Relaxed surfaces of RbBiMo2O8 (P21/c)

Miller indices refer to the conventional cell with roughly a = 11.8 Å, b = 12.3 Å, c = 5.4 Å, beta = 92.2°. A slab's termination, or an adsorbate's site, needn't be the most stable one. Unless it was free, the lattice is the bulk crystal's, which may come from another functional.

A (010) slab (4 Bi, 8 Mo, 32 O and 4 Rb atoms), relaxed in r2SCAN:
48
Lattice="5.2738 0 0 -0.441 11.6896 0 0 0 27.4025" pbc="T T F"
O 1.741 10.909 7.774
O 2.952 3.243 8.329
O 3.576 8.729 8.257
O 1.619 5.703 8.388
Rb 5.216 1.391 8.794
Mo 2.405 9.892 8.983
Mo 2.355 4.469 9.371
Bi 4.986 7.313 9.35
O 1.018 8.982 9.818
O 3.253 10.927 10.083
O 3.74 5.28 10.268
O 1.073 3.708 10.402
O 3.708 7.96 11.011
O 1.441 0.966 11.2
O 1.051 6.454 11.171
O 3.748 2.673 11.341
Bi 5.03 4.32 12.106
Mo 2.449 7.178 12.068
Rb -0.309 10.326 12.194
Mo 2.459 1.802 12.3
O 3.157 5.913 13.07
O 1.842 8.44 13.056
O 1.482 3.108 13.198
O 3.259 0.607 13.261
O 0.622 0.607 14.142
O 4.119 3.108 14.204
O 0.52 5.913 14.333
O 4.479 8.44 14.347
Mo 5.096 1.802 15.102
Rb 2.328 10.326 15.208
Bi 2.393 4.32 15.297
Mo -0.188 7.178 15.335
O 1.111 2.673 16.061
O 4.078 0.966 16.203
O 3.688 6.454 16.231
O 1.071 7.96 16.392
O 3.71 3.708 17
O 1.103 5.28 17.134
O 0.616 10.927 17.319
O 3.655 8.982 17.585
Mo 4.991 4.469 18.031
Bi 2.349 7.313 18.052
Mo -0.232 9.892 18.419
Rb 2.579 1.391 18.609
O 4.256 5.703 19.014
O 0.315 3.243 19.073
O 0.939 8.729 19.145
O 4.378 10.909 19.628

A (010) slab (4 Bi, 8 Mo, 32 O and 4 Rb atoms), relaxed in r2SCAN:
48
Lattice="5.2738 0 0 -0.441 11.6896 0 0 0 27.3657" pbc="T T F"
O 3.579 7.779 8.14
O 1.734 0.963 8.253
O 3.654 2.952 8.413
O 1.219 6.223 8.386
Rb -0.349 10.298 8.951
Mo 2.459 7.131 9.266
Mo 2.61 1.906 9.377
Bi 5.087 4.597 9.452
O 1.714 8.471 10.101
O 3.709 0.855 10.289
O 1.526 3.222 10.252
O 3.37 5.847 10.307
O 0.998 0.659 10.96
O 4.272 3.323 11.219
O 0.655 5.842 11.245
O 4.398 8.429 11.239
Mo 0.009 1.796 11.855
Rb 2.319 10.341 12.146
Bi 2.486 4.399 12.226
Mo -0.194 7.176 12.197
O 1.21 2.627 12.92
O 4.32 0.932 12.975
O 3.769 6.438 13.174
O 1.011 7.923 13.247
O 3.822 3.767 14.119
O 1.064 5.251 14.192
O 3.622 9.063 14.446
O 0.512 10.758 14.391
Bi 2.346 7.291 15.14
Rb 2.514 1.348 15.219
Mo 5.027 4.513 15.169
Mo 4.824 9.894 15.51
O 0.435 3.261 16.127
O 4.178 5.847 16.121
O 0.56 8.366 16.147
O 3.835 11.03 16.406
O 1.463 5.843 17.059
O 3.307 8.468 17.114
O 1.124 10.835 17.077
O 3.119 3.219 17.265
Bi -0.254 7.093 17.914
Mo 2.223 9.783 17.989
Mo 2.374 4.558 18.099
Rb 5.182 1.392 18.414
O 3.614 5.467 18.98
O 1.179 8.738 18.953
O 3.099 10.727 19.113
O 1.254 3.91 19.226

A (100) slab (4 Bi, 8 Mo, 32 O and 4 Rb atoms), relaxed in r2SCAN:
48
Lattice="5.2738 0 0 0 12.0888 0 0 0 26.1241" pbc="T T F"
O 4.559 0.569 8.1
O 1.922 5.475 8.1
O 0.831 2.98 8.173
O 3.468 3.065 8.173
Rb 5.103 7.292 8.692
Rb 2.466 10.841 8.692
Mo 5.212 1.81 9.097
Mo 2.575 4.234 9.097
O 1.275 0.9 9.937
O 3.912 5.145 9.937
O 2.916 8.366 10.25
O 0.279 9.767 10.25
O 4.272 2.428 10.636
O 1.635 3.617 10.636
O 1.115 6.35 10.999
O 3.752 11.783 10.999
Mo 2.357 7.465 11.624
Mo 4.994 10.668 11.624
Bi 2.483 1.537 11.725
Bi 5.12 4.507 11.725
O 3.714 6.583 12.405
O 1.077 11.55 12.405
O 1.587 8.515 12.844
O 4.224 9.618 12.844
O 0.608 2.471 13.28
O 3.245 3.573 13.28
O 3.756 0.539 13.719
O 1.119 5.505 13.719
Bi 4.986 7.581 14.399
Bi 2.349 10.552 14.399
Mo 5.113 1.421 14.5
Mo 2.476 4.624 14.5
O 1.081 0.306 15.126
O 3.718 5.739 15.126
O 3.198 8.472 15.488
O 0.561 9.661 15.488
O 4.554 2.322 15.874
O 1.917 3.722 15.874
O 0.921 6.944 16.187
O 3.558 11.189 16.187
Mo 2.258 7.855 17.028
Mo 4.895 10.279 17.028
Rb 2.367 1.248 17.432
Rb 5.004 4.797 17.432
O 2.911 6.613 18.024
O 1.365 9.024 17.951
O 4.002 9.109 17.951
O 0.274 11.52 18.024

A (011) slab (12 Bi, 24 Mo, 96 O and 12 Rb atoms), relaxed in r2SCAN:
144
Lattice="11.6979 0 0 0.1988 13.1876 0 0 0 29.4019" pbc="T T F"
O 3.169 8.852 7.838
O 10.485 2.278 7.872
Rb 1.053 0.351 8.1
O 5.633 2.498 8.12
Rb 10.198 6.924 8.166
Bi 4.581 6.956 8.258
O 8.262 9.168 8.315
Bi 7.097 0.397 8.427
O 3.831 4.787 8.359
O 1.041 10.673 8.397
O 8.936 4.509 8.537
O 6.472 11.347 8.62
O 3.748 12.021 8.839
O 6.307 5.726 9.005
Mo 1.956 9.368 9.031
Mo 4.412 3.263 9.115
O 0.942 5.323 9.065
O 3.072 2.175 9.196
Mo 9.618 3.037 9.162
O 8.934 12.346 9.184
O 0.855 8.008 9.316
Mo 7.078 9.839 9.35
O 5.709 8.608 9.463
O 8.15 1.87 9.683
O 3.356 7.065 9.985
O 5.742 0.428 10.078
O 10.846 0.647 10.197
Mo 4.508 12.421 10.317
Mo 1.717 6.055 10.386
O 10.666 3.469 10.479
O 8.449 6.916 10.453
Mo 7.153 5.79 10.584
O 2.671 9.806 10.668
Mo 9.903 12.633 10.701
O 5.12 3.501 10.798
O 7.804 10.131 10.953
O 10.753 11.174 11.016
O 5.159 10.976 11.227
O 7.798 4.246 11.264
O 2.544 4.682 11.265
O 3.278 13.148 11.273
O 0.512 6.567 11.521
Rb 1.19 2.123 11.574
Bi 6.983 2.192 11.748
O 5.919 6.426 11.691
Bi 4.337 8.744 11.671
Rb 10.208 8.584 11.823
O 8.462 12.983 11.871
O 10.681 0.161 12.794
Bi 4.175 4.818 12.789
O 3.031 7.055 12.777
Rb 1.336 11.463 12.804
Rb 10.145 4.768 12.921
Bi 7.144 11.375 12.886
O 5.48 0.517 12.99
O 8.743 2.195 13.233
O 3.523 2.661 13.308
O 6.296 9.053 13.345
O 8.295 6.976 13.385
O 0.812 8.801 13.548
O 3.619 9.809 13.562
O 6.177 3.34 13.709
O 8.832 10.19 13.8
Mo 9.512 0.748 13.976
Mo 4.2 1.176 14.043
Mo 1.682 7.397 14.01
O 0.713 3.374 14.104
O 2.9 0.065 14.184
O 0.51 6.151 14.329
Mo 6.982 7.655 14.261
O 5.682 6.458 14.522
O 8.303 12.855 14.614
O 2.997 5.096 14.788
O 5.619 11.493 14.88
Mo 4.318 10.296 15.141
O 10.791 11.8 15.073
O 8.201 4.699 15.218
O 10.389 1.39 15.298
Mo 6.902 3.588 15.359
Mo 1.589 4.015 15.426
Mo 9.618 10.554 15.392
O 2.468 7.761 15.602
O 4.925 1.424 15.693
O 7.681 8.142 15.84
O 10.489 9.15 15.854
O 3.005 10.975 16.017
O 7.579 2.102 16.093
O 5.004 8.898 16.056
O 2.359 2.568 16.169
O 5.621 4.247 16.412
Bi 4.156 6.575 16.516
Rb 1.155 13.183 16.48
O 0.42 4.603 16.608
Rb 9.964 6.488 16.597
O 8.269 10.896 16.625
Bi 7.126 13.133 16.613
O 2.839 4.968 17.531
Rb 1.092 9.367 17.578
Bi 4.119 2.571 17.653
Bi 6.964 9.207 17.731
O 5.382 11.525 17.711
Rb 9.911 2.64 17.828
O 10.788 11.384 17.881
O 8.557 0.081 18.137
O 3.304 0.517 18.138
O 8.022 4.803 18.128
O 6.141 6.975 18.175
O 0.547 6.777 18.386
O 3.496 7.82 18.449
O 5.982 1.263 18.604
Mo 1.397 5.318 18.701
O 8.63 8.145 18.734
Mo 4.148 12.161 18.818
O 0.436 1.294 18.923
O 2.851 11.035 18.949
Mo 9.583 11.896 19.016
Mo 6.792 5.53 19.085
O 0.255 4.116 19.205
O 5.359 4.335 19.324
O 7.945 10.886 19.417
O 2.951 2.893 19.719
O 5.591 9.343 19.939
Mo 4.222 8.112 20.052
O 10.445 9.943 20.086
Mo 1.483 1.726 20.24
O 8.029 2.588 20.206
O 2.367 5.605 20.217
Mo 6.689 1.5 20.287
O 10.358 12.628 20.337
Mo 9.344 8.582 20.371
O 4.994 12.224 20.397
O 7.553 5.93 20.563
O 4.828 6.604 20.782
O 2.165 0.255 20.865
Bi 4.004 4.367 20.975
O 10.259 7.278 21.005
O 7.47 13.164 21.043
O 3.039 8.783 21.087
Bi 6.72 10.995 21.144
Rb 1.102 11.027 21.236
O 5.469 2.265 21.282
Rb 10.049 4.413 21.302
O 0.616 2.485 21.53
O 8.131 9.099 21.564
